Relaxed surfaces of NaDyO2 (C2/c)

Miller indices refer to the conventional cell with roughly a = 6.6 Å, b = 13.2 Å, c = 5.9 Å, beta = 123.2°. A slab's termination, or an adsorbate's site, needn't be the most stable one. Unless it was free, the lattice is the bulk crystal's, which may come from another functional.

A (24-1) slab (20 Dy, 20 Na and 40 O atoms), relaxed in r2SCAN+rVV10:
80
Lattice="9.87 0 0 4.8477 9.3203 0 0 0 24.8742" pbc="T T F"
Na 5.868 9.294 7.637
O 3.843 0.034 7.74
O 5.879 2.347 7.71
Na 8.71 2.404 7.698
Na 10.916 4.731 7.733
O 8.344 4.813 7.727
Na 13.336 6.964 7.667
O 10.752 7.163 7.744
Dy 3.563 2.289 7.798
Dy 6.133 4.615 7.838
O 8.354 0.025 7.87
Dy 6.156 0.053 7.882
O 1.358 2.334 7.861
O 3.827 4.552 7.875
O 6.256 6.897 7.899
Dy 8.552 7.034 7.903
O 3.479 2.425 9.963
Na 8.608 4.593 10.049
O 5.915 4.764 9.99
Na 11.024 6.93 10.046
O 1.01 0.003 10.115
O 6.289 0.024 10.073
Dy 11.029 2.296 10.057
Dy 3.603 4.738 10.131
O 3.79 6.998 10.126
O 8.356 7.023 10.087
Dy 6.053 7.082 10.145
Dy 13.455 9.29 10.051
Na 3.661 0.077 10.158
O 8.778 2.236 10.226
Na 6.149 2.396 10.157
O 11.228 4.579 10.236
O 8.416 0.096 12.348
Na 3.668 2.271 12.364
O 10.887 2.445 12.372
Na 6.111 4.594 12.362
O 3.464 4.673 12.441
O 8.773 4.668 12.448
Dy 8.554 6.945 12.381
O 6.275 6.985 12.433
O 10.836 6.99 12.426
Dy 10.997 9.286 12.385
Na 1.224 0.067 12.51
O 6.346 2.241 12.526
Dy 8.612 2.372 12.489
Dy 11.055 4.713 12.493
Na 13.498 7.064 12.512
O 8.722 9.213 12.502
O 5.984 0.102 14.648
O 8.381 7.079 14.638
Na 1.23 2.26 14.716
Dy 3.686 4.576 14.729
O 5.949 4.66 14.748
Dy 6.136 6.92 14.743
Na 13.46 9.262 14.717
Dy 3.733 0.042 14.818
O 3.881 2.335 14.759
O 8.473 2.314 14.801
Dy 6.154 2.368 14.823
O 11.253 4.635 14.787
Na 8.585 4.728 14.828
Na 11.001 7.065 14.825
O 3.824 6.894 14.884
O 6.26 9.233 14.911
O 3.533 0.004 17.014
O 6.408 2.312 17.004
Dy 8.605 2.285 16.992
Dy 11.057 4.624 16.971
O 3.483 4.762 16.975
Dy 13.476 7.043 17.036
O 5.912 7.106 17
Dy 1.329 0.049 17.076
O 10.919 2.304 17.134
O 8.857 4.495 17.13
O 11.265 6.845 17.147
Na 8.694 6.927 17.141
Na 3.871 2.364 17.237
Na 6.273 4.694 17.208
Na 10.899 9.254 17.177
O 13.73 9.311 17.164

A (001) slab (12 Dy, 12 Na and 24 O atoms), relaxed in r2SCAN+rVV10:
48
Lattice="6.6018 0 0 -3.3009 6.5797 0 0 0 28.0584" pbc="T T F"
O 1.098 0.83 7.738
Na -0.757 2.351 7.798
O 4.171 4.111 7.797
Dy 2.54 2.549 7.895
Dy -0.863 5.677 7.92
Na 2.544 5.865 7.858
O 4.023 0.832 8.057
O 0.866 4.099 8.054
O 2.49 2.481 10.08
O -0.685 5.739 10.091
Na 0.828 0.739 10.279
Dy 4.159 0.886 10.303
Dy 0.823 4.032 10.309
Na 4.12 4.198 10.296
O -0.822 2.469 10.53
O 2.321 5.745 10.527
O 4.222 0.835 12.589
O 0.788 4.104 12.6
Na 2.433 2.371 12.804
Dy -0.868 2.542 12.795
Dy 2.433 5.695 12.79
Na -0.87 5.848 12.796
O 0.638 0.833 12.991
O 4.076 4.105 12.979
O -0.905 2.475 15.08
O 2.533 5.746 15.067
Na 4.04 0.732 15.262
Dy 0.738 0.885 15.268
Dy 4.038 4.038 15.264
Na 0.737 4.209 15.254
O 2.382 2.476 15.458
O -1.052 5.745 15.469
O 0.849 0.834 17.532
O 3.992 4.111 17.529
Dy 2.348 2.548 17.749
Na -0.949 2.382 17.763
Dy -0.988 5.694 17.755
Na 2.343 5.841 17.78
O 3.856 0.84 17.967
O 0.68 4.099 17.979
O 2.305 2.481 20.005
O -0.853 5.747 20.001
Dy 4.033 0.902 20.138
Na 0.626 0.715 20.2
Dy 0.63 4.031 20.164
O -1.001 2.469 20.261
Na 3.927 4.228 20.26
O 2.072 5.75 20.32
